Relaxed surfaces of Ca2VO4 (P21/c)

Miller indices refer to the conventional cell with roughly a = 5.6 Å, b = 6.9 Å, c = 10.8 Å, beta = 117.3°. A slab's termination, or an adsorbate's site, needn't be the most stable one. Unless it was free, the lattice is the bulk crystal's, which may come from another functional.

A (001) slab (8 Ca, 16 O and 4 V atoms, net moment 4 μB), relaxed in r2SCAN+U with the first 12 atoms held:
28
Lattice="5.7803 0 0 0 6.9924 0 0 0 23.367" pbc="T T F"
Ca 2.749 5.935 8.694
O 5.087 5.963 8.848
V 3.15 1.976 8.912
O 1.625 1.087 9.339
O 4.607 1.876 9.962
Ca 0.539 3.487 10.018
Ca 0.102 6.983 10.842
O 1.814 5.372 10.899
O 4.796 4.584 11.522
V 3.271 5.472 11.949
O 1.334 2.467 12.013
Ca 3.673 2.439 12.166
Ca 2.382 3.617 6.546
O 3.958 5.113 6.508
O 1.146 5.805 6.915
O 3.454 1.485 7.26
V 5.452 4.925 7.347
O 0.262 3.206 7.354
Ca 5.778 0.953 7.646
O 2.612 3.679 8.826
O 3.81 0.183 12.035
Ca 0.644 4.45 13.214
V 0.97 1.427 13.512
O 0.383 6.7 13.501
O 2.967 4.977 13.599
O 5.272 2.302 13.943
Ca 4.046 0.123 14.315
O 2.463 1.614 14.353

A (001) slab with H added as an adsorbate (8 Ca, 1 H, 16 O and 4 V atoms, net moment 5 μB), relaxed in r2SCAN+U with the first 9 atoms held:
29
Lattice="5.7803 0 0 0 6.9924 0 0 0 23.367" pbc="T T F"
Ca 2.382 3.617 6.549
O 3.958 5.113 6.511
O 1.146 5.805 6.919
O 3.454 1.485 7.263
V 5.452 4.925 7.35
O 0.262 3.206 7.357
Ca 5.778 0.953 7.649
Ca 2.749 5.935 8.698
O 2.612 3.679 8.829
V 3.116 1.975 8.932
O 5.094 5.953 8.853
O 1.643 0.986 9.291
O 4.558 1.858 10.032
Ca 0.539 3.525 10.025
Ca 0.07 6.927 10.831
O 1.823 5.459 10.907
O 4.618 4.836 11.528
O 1.34 2.619 11.959
V 3.109 5.72 12.136
Ca 3.671 2.732 12.169
O 3.062 0.491 12.618
Ca 0.496 4.473 13.212
O 0.2 6.793 13.265
V 1.164 1.4 13.392
O 2.818 4.804 13.581
O 5.291 2.454 13.912
Ca 4.251 0.633 14.499
O 2.228 1.612 15.023
H 1.879 2.291 15.604

A (001) slab with H added as an adsorbate (8 Ca, 1 H, 16 O and 4 V atoms, net moment 5 μB), relaxed in r2SCAN+U with the first 9 atoms held:
29
Lattice="5.7803 0 0 0 6.9924 0 0 0 23.367" pbc="T T F"
Ca 2.382 3.617 6.549
O 3.958 5.113 6.511
O 1.146 5.805 6.919
O 3.454 1.485 7.263
V 5.452 4.925 7.35
O 0.262 3.206 7.357
Ca 5.778 0.953 7.649
Ca 2.749 5.935 8.698
O 2.612 3.679 8.829
V 3.098 1.977 8.905
O 5.124 5.857 8.928
O 1.689 0.895 9.264
O 4.617 1.831 9.862
Ca 0.408 3.588 10.141
Ca 0.144 0.116 10.855
O 1.573 5.311 11.398
O 4.558 4.347 11.65
O 1.213 2.087 11.87
Ca 3.603 2.339 12.128
V 3.228 5.527 12.18
O 4.061 0.177 12.315
Ca 0.216 4.687 13.39
V 1.014 1.557 13.613
O 5.338 2.486 14.028
O 0.578 6.875 14.118
O 2.581 2.055 14.242
O 3.712 5.207 14.168
H 3.464 4.343 14.522
Ca 4.16 0.473 14.575

A (001) slab (8 Ca, 16 O and 4 V atoms, net moment 4 μB), relaxed in r2SCAN+U with the first 9 atoms held:
28
Lattice="5.7803 0 0 0 6.9924 0 0 0 23.367" pbc="T T F"
Ca 2.382 3.617 6.549
O 3.958 5.113 6.511
O 1.146 5.805 6.919
O 3.454 1.485 7.263
V 5.452 4.925 7.35
O 0.262 3.206 7.357
Ca 5.778 0.953 7.649
Ca 2.749 5.935 8.698
O 2.612 3.679 8.829
V 3.147 1.977 8.919
O 5.111 5.858 8.927
O 1.687 0.966 9.288
O 4.699 1.802 9.787
Ca 0.496 3.472 10.015
Ca 0.178 0.109 10.847
O 1.752 5.335 11.056
O 4.735 4.315 11.609
V 3.337 5.38 11.899
O 3.921 0.072 12.1
O 1.217 2.138 12.066
Ca 3.568 2.366 12.565
Ca 0.648 4.374 13.252
O 2.908 4.767 13.536
V 0.853 1.286 13.694
O 0.273 6.56 13.909
O 5.323 2.355 14.137
O 2.453 1.422 14.396
Ca 3.865 6.742 14.422
